Relaxed structures from a DFT study of C on O's site in a stack of orthorhombic Hf0.5Zr0.5O2 between TiN(111) electrodes with 5.6 more O per nm²

They can include metastable forms and reference structures, such as a clean host or a free molecule. Learned potentials proposed many of the starting structures, and made any amorphous part.

A periodic cell (CHf36N60O161Ti80Zr36), relaxed in r2SCAN:
374
Lattice="15.1531 0 0 0 10.5307 0 -0.4786 1.3889 25.1728" pbc="T T T"
Ti 1.729 2.467 0.036
Ti 10.704 2.46 0.019
Ti 9.205 5.051 0.03
Ti 12.309 5.195 0.031
Ti 1.71 7.739 0.041
Ti 4.697 7.782 0.016
Ti 7.757 7.763 0.004
Ti 10.78 7.766 0.031
Ti 3.196 10.334 0.039
Ti 9.24 10.302 0.042
Ti 3.24 5.088 0.063
N 12.279 3.425 1.028
N 1.7 0.737 1.131
N 4.719 0.738 1.106
N 7.735 0.728 1.121
N 10.755 0.729 1.128
N 13.807 0.806 1.073
N 0.212 3.416 1.084
N 3.232 3.355 1.135
N 6.234 3.393 1.094
N 1.685 5.992 1.117
N 4.719 6.026 1.142
N 7.73 6.007 1.126
N 10.771 5.97 1.084
N 13.807 6.049 1.117
N 6.234 8.641 1.107
N 0.156 8.676 1.075
N 12.305 8.686 1.099
N 9.225 3.33 1.158
N 3.201 8.625 1.157
N 9.259 8.596 1.159
Ti 0.161 1.633 2.282
Ti 3.2 1.629 2.292
Ti 6.231 1.616 2.297
Ti 9.254 1.615 2.311
Ti 12.309 1.659 2.272
Ti 7.725 4.245 2.313
Ti 1.675 4.276 2.308
Ti 4.725 4.26 2.315
Ti 10.768 4.255 2.302
Ti 13.825 4.275 2.255
Ti 0.152 6.903 2.288
Ti 3.223 6.902 2.315
Ti 6.225 6.85 2.322
Ti 9.255 6.885 2.302
Ti 12.302 6.918 2.296
Ti 1.697 9.541 2.3
Ti 4.721 9.51 2.307
Ti 7.737 9.5 2.323
Ti 10.763 9.524 2.302
Ti 13.808 9.563 2.28
N 1.682 2.517 3.533
N 10.773 2.51 3.539
N 13.809 2.532 3.517
N 0.161 5.156 3.534
N 12.292 5.154 3.525
N 1.672 7.78 3.534
N 10.778 7.77 3.546
N 13.806 7.796 3.525
N 0.163 10.422 3.532
N 12.293 10.426 3.522
N 4.721 2.494 3.551
N 7.738 2.485 3.564
N 3.202 5.138 3.552
N 6.224 5.111 3.571
N 9.247 5.119 3.556
N 4.722 7.768 3.566
N 7.74 7.751 3.567
N 3.206 10.407 3.55
N 6.225 10.386 3.558
N 9.244 10.386 3.562
Ti 4.718 0.745 4.802
Ti 7.724 0.723 4.812
Ti 1.666 0.774 4.78
Ti 10.77 0.76 4.785
Ti 13.803 0.772 4.77
Ti 6.236 3.349 4.82
Ti 0.157 3.4 4.777
Ti 3.197 3.384 4.795
Ti 9.255 3.381 4.805
Ti 12.297 3.406 4.768
Ti 1.668 6.036 4.785
Ti 4.717 6.011 4.806
Ti 7.727 5.993 4.816
Ti 10.765 6.018 4.787
Ti 13.806 6.031 4.783
Ti 6.236 8.615 4.826
Ti 9.255 8.642 4.806
Ti 0.157 8.663 4.781
Ti 3.189 8.653 4.799
Ti 12.303 8.669 4.772
N 3.194 1.657 5.947
N 12.292 1.666 5.944
N 10.767 4.296 5.948
N 12.291 6.928 5.95
N 10.77 9.563 5.942
N 0.167 1.648 5.98
N 6.213 1.585 6.022
N 9.266 1.616 5.977
N 4.695 4.246 5.986
N 7.745 4.208 6.039
N 1.67 4.287 5.952
N 13.792 4.286 5.975
N 6.214 6.848 6.027
N 0.17 6.913 5.975
N 3.192 6.927 5.958
N 9.271 6.883 5.981
N 4.695 9.513 5.986
N 7.747 9.474 6.04
N 1.673 9.556 5.954
N 13.794 9.557 5.971
Ti 1.723 2.544 7.046
Ti 10.795 2.563 7.037
Ti 3.164 5.191 7.044
Ti 12.236 5.181 7.038
Ti 10.801 7.834 7.038
Ti 3.17 10.462 7.044
Ti 12.238 10.451 7.032
Ti 7.742 2.402 7.11
Ti 4.681 2.514 7.092
Ti 13.794 2.54 7.058
Ti 6.21 5.066 7.103
Ti 0.17 5.164 7.067
Ti 9.269 5.159 7.09
Ti 7.746 7.665 7.112
Ti 1.71 7.81 7.052
Ti 4.689 7.783 7.092
Ti 13.802 7.804 7.062
Ti 6.212 10.337 7.102
Ti 0.173 10.423 7.063
Ti 9.275 10.424 7.087
O 1.649 0.821 8.348
O 10.769 0.836 8.277
O 3.184 3.468 8.287
O 12.311 3.46 8.335
O 10.763 6.122 8.288
O 3.186 8.735 8.286
O 12.323 8.74 8.307
O 1.649 6.084 8.352
O 4.58 0.612 8.52
O 7.584 0.604 8.507
O 13.978 0.788 8.52
O 6.35 3.218 8.503
O 9.368 3.244 8.521
O -0.021 3.416 8.52
O 4.574 5.882 8.514
O 7.577 5.861 8.496
O 13.986 6.054 8.533
O 6.368 8.498 8.52
O 9.37 8.499 8.519
O -0.023 8.687 8.533
Hf 0.467 1.769 9.784
Hf 13.455 4.41 9.787
Hf 0.461 7.029 9.793
Hf 13.457 9.669 9.778
Hf 5.855 1.561 9.889
Hf 8.047 4.187 9.868
Hf 5.844 6.819 9.888
Hf 8.022 9.453 9.851
Hf 10.617 1.946 9.999
Hf 3.283 4.585 10.013
Hf 10.58 7.194 10.024
Hf 3.291 9.849 10.013
O 1.831 3.182 10.646
O 12.078 5.787 10.617
O 1.829 8.448 10.648
O 12.09 11.08 10.632
O 9.242 5.745 10.725
O 4.596 3.137 10.775
O 4.604 8.413 10.779
O 12.007 8.532 10.824
O 9.303 11.066 10.752
O 1.901 0.638 10.878
O 7.239 2.566 10.902
O 12.015 3.259 10.865
O 6.624 5.168 10.861
O 1.889 5.899 10.881
O 7.226 7.813 10.92
O 6.678 10.468 10.914
O 14.508 3.18 11.132
O 14.497 8.437 11.143
O 14.564 11.073 11.135
O 4.428 0.676 11.25
O 14.552 5.819 11.163
O 4.413 5.95 11.248
O 9.431 8.641 11.197
O 9.485 3.304 11.256
Zr 3.059 2.125 12.09
Zr 10.854 4.703 12.095
Zr 3.06 7.393 12.094
Zr 10.848 10.021 12.064
Zr 13.036 1.918 12.157
Zr 0.881 4.562 12.186
Zr 13.027 7.211 12.171
Zr 0.888 9.829 12.176
O 10.667 6.823 12.259
Zr 8.444 1.7 12.409
Zr 5.444 4.351 12.413
Zr 8.463 7.029 12.42
Zr 5.438 9.628 12.434
O 1.639 3.074 13.443
O 6.868 3.135 13.41
O 11.811 3.211 13.414
O 12.386 5.652 13.393
O 7.055 5.781 13.381
O 2.105 5.866 13.439
O 6.891 8.41 13.417
O 11.89 8.553 13.424
O 7.009 11.034 13.43
O 12.275 11 13.436
O 2.089 11.123 13.45
O 1.636 8.349 13.45
O 4.305 2.691 13.681
O 4.32 7.961 13.679
O 9.591 10.561 13.662
O 9.637 5.234 13.754
O 14.182 2.46 13.886
O -0.208 5.073 13.943
O 14.185 7.717 13.884
O -0.259 10.369 13.887
O 9.206 2.593 14.076
O 4.69 5.263 14.08
O 9.2 7.888 14.126
O 4.66 10.532 14.093
Hf 10.895 1.619 14.636
Hf 10.922 6.886 14.585
Hf 0.695 1.579 14.717
Hf 5.805 1.653 14.71
Hf 13.235 4.198 14.687
Hf 3.001 4.262 14.662
Hf 8.077 4.266 14.697
Hf 0.704 6.846 14.713
Hf 5.834 6.916 14.699
Hf 2.989 9.523 14.678
Hf 13.229 9.508 14.704
Hf 8.08 9.556 14.72
O 11.837 2.973 15.922
O 12.163 5.613 15.868
O 7.118 5.665 15.935
O 11.83 8.245 15.908
O 12.165 10.873 15.948
O 1.724 2.969 15.962
O 6.761 3.034 15.951
O 2.068 5.603 15.973
O 1.733 8.23 15.975
O 6.775 8.3 15.971
O 2.052 10.867 15.989
O 7.11 10.938 15.963
O 9.811 6.385 16.349
O 9.792 1.101 16.377
O 4.092 3.732 16.386
O 4.098 9.003 16.392
O 14.229 8.974 16.445
O 14.816 1.061 16.454
O 4.755 1.159 16.481
O 14.202 3.703 16.47
O 9.118 3.772 16.453
O 14.833 6.333 16.451
O 4.76 6.435 16.451
O 9.116 9.064 16.488
Zr 8.158 1.997 17.226
Zr 5.723 4.633 17.224
Zr 10.795 4.622 17.187
Zr 8.198 7.247 17.242
Zr 13.18 7.239 17.202
Zr 5.727 9.882 17.239
Zr 3.093 1.984 17.283
Zr 13.166 1.95 17.256
Zr 0.693 4.597 17.267
Zr 3.111 7.252 17.281
Zr 0.688 9.871 17.312
Zr 10.782 9.888 17.25
O 12.155 5.898 18.43
O 6.774 3.303 18.491
O 11.797 3.264 18.484
O 7.099 5.93 18.493
O 11.82 8.525 18.477
O 7.117 11.185 18.515
O 1.725 3.307 18.576
O 2.037 5.94 18.558
O 1.747 8.579 18.593
O 6.763 8.569 18.56
O 2.033 11.215 18.587
O 12.129 11.176 18.564
O 9.745 5.239 18.895
O 4.668 5.266 18.923
O 14.219 7.889 18.937
O 4.673 10.517 18.934
O 4.117 2.641 18.997
O 9.157 2.593 18.964
O 14.228 2.576 18.954
O -0.356 5.238 18.976
O 4.132 7.909 18.997
O 9.168 7.868 18.973
O -0.353 10.498 19.03
O 9.754 10.488 18.997
Hf 5.781 1.699 19.731
Hf 13.126 4.307 19.711
Hf 10.848 6.942 19.736
Hf 0.686 1.718 19.842
Hf 10.754 1.701 19.831
Hf 8.127 4.333 19.773
Hf 3.062 4.365 19.809
Hf 0.661 6.971 19.776
Hf 5.786 6.963 19.759
Hf 3.105 9.617 19.845
Hf 8.11 9.596 19.807
Hf 13.124 9.569 19.78
O 12.139 5.641 20.94
O 6.735 3.053 21.017
O 7.088 5.66 21.047
O 11.776 8.295 21.032
O 11.787 3.023 21.066
O 7.053 10.915 21.084
O 1.678 3.033 21.185
O 2.021 5.671 21.15
O 1.653 8.297 21.181
O 6.752 8.282 21.17
O 2.091 10.934 21.178
O 12.147 10.97 21.166
O 9.695 6.307 21.343
O 14.167 3.657 21.363
O 4.668 6.343 21.354
O -0.385 6.37 21.413
O 14.13 9 21.435
O 4.702 11.555 21.361
O 4.091 3.725 21.473
O 9.138 3.686 21.457
O 4.097 8.924 21.545
O 9.154 8.935 21.471
O -0.343 11.578 21.523
O 9.643 11.595 21.473
Zr 10.752 9.863 22.237
Zr 3.214 2.043 22.251
Zr 8.013 2.049 22.302
Zr 10.8 4.691 22.285
Zr 3.116 7.153 22.268
Zr 8.16 7.161 22.256
Zr 0.581 9.848 22.258
Zr 13.233 2.076 22.355
Zr 0.436 4.72 22.353
Zr 5.681 4.696 22.432
Zr 5.658 9.953 22.406
Zr 13.222 7.276 22.505
O 11.686 6.275 23.321
O 14.031 5.478 23.627
O 11.868 8.797 23.694
O -0.29 3.007 23.833
C 5.808 3.013 23.785
O 11.854 3.167 23.76
O 4.235 5.699 23.847
O 7.083 5.869 23.751
O -0.259 8.371 23.814
O 7.241 10.895 23.814
O 9.612 5.24 23.857
O 1.432 5.653 23.929
O 5.738 8.429 23.906
O 4.247 10.877 23.869
O 13.337 11.149 23.893
O 8.794 2.795 24.027
O 2.695 2.941 23.998
O 2.734 8.231 23.981
O 8.76 8.158 23.985
O 1.21 10.863 23.955
O 10.267 10.858 24.012
Ti 7.227 3.832 25.117
Ti 4.313 3.86 25.112
Ti 13.404 3.958 25.097
Ti -0.326 6.592 25.104
Ti 5.718 6.585 25.147
Ti 13.315 9.174 25.1
Ti -0.283 11.862 25.147
Ti 5.751 11.9 25.07
Ti 11.799 11.833 25.17
